Relaxed structures: P-4m2 AlInAs2(100) [zincblende (110)] on F-43m GaAs(110)

1 cell of AlInAs2(100) on 1 of GaAs(110), with [010] along [1-10]; the film is strained by −3.5% and −4.2% in the plane and +3.0% along its normal. The learned potential PET-MAD placed the film on the substrate, for up to three pairs of terminations. DFT then relaxed up to 6 Å on each side of the interface, with the rest of the substrate held and the rest of the film rigid, and the same atoms of each slab alone.

The interface (6 Al, 24 As, 12 Ga and 6 In atoms), relaxed in r2SCAN+rVV10:
48
Lattice="3.9949 0 0 0 5.6497 0 0 0 61.44" pbc="T T F"
As 3.987 1.229 6.803
Ga 1.99 2.421 7.472
Ga 3.994 0.015 8.956
As 1.995 4.246 9.056
As 3.994 1.387 11.022
Ga 1.997 2.811 11.054
Ga 0 0 13.036
As 1.998 4.237 13.036
As 0 1.412 15.033
Ga 1.998 2.825 15.033
Ga 0 0 17.03
As 1.998 4.237 17.03
As 0 1.412 19.028
Ga 1.998 2.825 19.028
Ga 0 0 21.025
As 1.998 4.237 21.025
As 0 1.412 23.023
Ga 1.998 2.825 23.023
As 1.999 4.234 25.023
Ga 0.002 5.645 25.01
As 0.001 1.412 26.996
Ga 1.999 2.822 27.026
As 2.001 4.229 29.033
Ga 0.004 5.633 28.967
As 0.001 1.415 30.933
Al 1.999 2.789 31.02
As 2.002 3.981 33.148
In 0.005 5.601 33.084
As 0.001 1.405 35.234
Al 1.998 2.752 35.26
As 2.002 3.977 37.375
In 0.003 5.59 37.374
As 0.006 1.415 39.506
Al 2.003 2.76 39.507
As 2.002 3.977 41.64
In 0.003 5.59 41.638
As 0.006 1.415 43.771
Al 2.003 2.76 43.772
As 2.002 3.977 45.905
In 0.003 5.59 45.903
As 0.006 1.415 48.036
Al 2.003 2.76 48.037
In 0.005 5.575 50.136
As 2.004 3.953 50.182
As 0.008 1.413 52.271
Al 2.005 2.767 52.37
In 0 5.152 53.971
As 2 3.724 54.637

The strained slab of P-4m2 AlInAs2(100) [zincblende (110)] alone (6 Al, 12 As and 6 In atoms), relaxed in r2SCAN+rVV10:
24
Lattice="3.9949 0 0 0 5.6497 0 0 0 38.4" pbc="T T F"
As 0.003 1.248 7.182
Al 2 2.343 7.991
In 0.004 5.631 9.51
As 2.001 4.006 9.743
As 0.004 1.37 11.755
Al 2.001 2.738 11.843
As 2.002 3.977 13.94
In 0.003 5.59 13.938
As 0.006 1.415 16.071
Al 2.003 2.76 16.072
As 2.002 3.977 18.204
In 0.003 5.59 18.203
As 0.006 1.415 20.336
Al 2.003 2.76 20.337
As 2.002 3.977 22.469
In 0.003 5.59 22.468
As 0.006 1.415 24.601
Al 2.003 2.76 24.602
As 2.004 3.953 26.747
In 0.005 5.575 26.7
As 0.008 1.413 28.836
Al 2.005 2.767 28.934
In 0 5.152 30.536
As 2 3.724 31.202

The interface (6 Al, 24 As, 12 Ga and 6 In atoms), relaxed in r2SCAN+rVV10:
48
Lattice="3.9949 0 0 0 5.6497 0 0 0 61.44" pbc="T T F"
As 3.987 1.229 6.671
Ga 1.99 2.421 7.34
Ga 3.994 0.015 8.825
As 1.995 4.246 8.925
As 3.994 1.387 10.89
Ga 1.997 2.811 10.922
Ga 0 0 12.904
As 1.998 4.237 12.904
As 0 1.412 14.901
Ga 1.998 2.825 14.901
Ga 0 0 16.899
As 1.998 4.237 16.899
As 0 1.412 18.896
Ga 1.998 2.825 18.896
Ga 0 0 20.894
As 1.998 4.237 20.894
As 0 1.412 22.891
Ga 1.998 2.825 22.891
Ga 0 0.006 24.895
As 1.998 4.243 24.871
Ga 1.998 2.821 26.847
As 0.001 1.419 26.9
As 1.999 4.249 28.807
Ga 0 5.628 28.887
In 2 2.784 30.949
As 0.003 1.174 31.02
As 1.998 4.228 33.102
Al 0 5.574 33.127
As 0.003 1.146 35.247
In 2 2.757 35.232
As 1.998 4.224 37.367
Al 0 5.57 37.367
As 3.993 1.137 39.5
In 1.995 2.749 39.498
As 1.998 4.224 41.632
Al 0 5.57 41.632
As 3.993 1.137 43.765
In 1.995 2.749 43.764
As 1.998 4.224 45.896
Al 0 5.57 45.897
As 3.993 1.137 48.03
In 1.995 2.749 48.028
Al 3.994 5.544 50.123
As 1.997 4.184 50.2
As 0.002 1.161 52.213
In 2 2.788 52.445
Al 3.988 5.152 53.965
As 1.992 4.063 54.769

The strained slab of P-4m2 AlInAs2(100) [zincblende (110)] alone (6 Al, 12 As and 6 In atoms), relaxed in r2SCAN+rVV10:
24
Lattice="3.9949 0 0 0 5.6497 0 0 0 38.4" pbc="T T F"
As 3.994 0.893 7.181
In 1.997 2.325 7.836
Al 0 5.588 9.455
As 1.997 4.219 9.558
As 0.001 1.11 11.647
In 1.998 2.731 11.693
As 1.998 4.224 13.8
Al 0 5.57 13.801
As 3.993 1.137 15.933
In 1.995 2.749 15.932
As 1.998 4.224 18.065
Al 0 5.57 18.066
As 3.993 1.137 20.198
In 1.995 2.749 20.197
As 1.998 4.224 22.33
Al 0 5.57 22.331
As 3.993 1.137 24.463
In 1.995 2.749 24.462
As 1.997 4.184 26.633
Al 3.994 5.544 26.556
As 0.002 1.161 28.646
In 2 2.788 28.879
Al 3.988 5.152 30.399
As 1.992 4.063 31.202
